Relaxed structures: Mg2Pt5Cu

One point defect at a time was put into Mg2Pt5Cu: Mg vacancy; Cu-on-Mg antisite. The perfect cell has 32 atoms. Its lattice was held, and the atoms relaxed.

Mg2Pt5Cu (I4/mmm), relaxed in PBEsol (VASP):
{"group": "I4/mmm", "cell": {"a": 5.539, "c": 7.62}, "sites": [["Cu", "2b", 0, 0, 0.5], ["Mg", "4c", 0, 0.5, 0], ["Pt", "2a", 0, 0, 0], ["Pt", "8f", 0.25, 0.25, 0.25]]}

A neutral Mg vacancy in Mg2Pt5Cu (I4/mmm), 32-atom cell, relaxed in r2SCAN (VASP):
{"group": "Fmmm", "cell": {"a": 11.146, "b": 11.146, "c": 15.273}, "sites": [["Cu", "8c", 0, 0.25, 0.25], ["Cu", "8g", 0.2435, 0, 0.5], ["Mg", "4a", 0, 0, 0], ["Mg", "8e", 0.25, 0.25, 0], ["Mg", "8f", 0.25, 0.25, 0.25], ["Mg", "8i", 0, 0, 0.2487], ["Pt", "8d", 0.25, 0, 0.25], ["Pt", "8h", 0, 0.2463, 0.5], ["Pt", "32p", 0.1229, 0.123, 0.3762], ["Pt", "32p", 0.1255, 0.1253, 0.124]]}

A neutral Mg vacancy in Mg2Pt5Cu (I4/mmm), 32-atom cell, relaxed in PBEsol (VASP):
{"group": "Fmmm", "cell": {"a": 11.077, "b": 11.077, "c": 15.24}, "sites": [["Cu", "8c", 0, 0.25, 0.25], ["Cu", "8g", 0.2436, 0, 0.5], ["Mg", "4a", 0, 0, 0], ["Mg", "8e", 0.25, 0.25, 0], ["Mg", "8f", 0.25, 0.25, 0.25], ["Mg", "8i", 0, 0, 0.2488], ["Pt", "8d", 0.25, 0, 0.25], ["Pt", "8h", 0, 0.2458, 0.5], ["Pt", "32p", 0.1228, 0.1226, 0.3766], ["Pt", "32p", 0.1255, 0.1254, 0.124]]}

A neutral Cu-on-Mg antisite in Mg2Pt5Cu (I4/mmm), 32-atom cell, relaxed in r2SCAN (VASP):
{"group": "Fmmm", "cell": {"a": 11.146, "b": 11.146, "c": 15.273}, "sites": [["Cu", "4b", 0, 0, 0.5], ["Cu", "8c", 0, 0.25, 0.25], ["Cu", "8g", 0.2452, 0, 0.5], ["Mg", "4a", 0, 0, 0], ["Mg", "8e", 0.25, 0.25, 0], ["Mg", "8f", 0.25, 0.25, 0.25], ["Mg", "8i", 0, 0, 0.2495], ["Pt", "8d", 0.25, 0, 0.25], ["Pt", "8h", 0, 0.248, 0.5], ["Pt", "32p", 0.1238, 0.1236, 0.3763], ["Pt", "32p", 0.1252, 0.125, 0.1248]]}

A neutral Cu-on-Mg antisite in Mg2Pt5Cu (I4/mmm), 32-atom cell, relaxed in PBEsol (VASP):
{"group": "Fmmm", "cell": {"a": 11.077, "b": 11.077, "c": 15.24}, "sites": [["Cu", "4b", 0, 0, 0.5], ["Cu", "8c", 0, 0.25, 0.25], ["Cu", "8g", 0.2454, 0, 0.5], ["Mg", "4a", 0, 0, 0], ["Mg", "8e", 0.25, 0.25, 0], ["Mg", "8f", 0.25, 0.25, 0.25], ["Mg", "8i", 0, 0, 0.2495], ["Pt", "8d", 0.25, 0, 0.25], ["Pt", "8h", 0, 0.2476, 0.5], ["Pt", "32p", 0.1238, 0.1234, 0.3765], ["Pt", "32p", 0.1252, 0.1251, 0.1248]]}
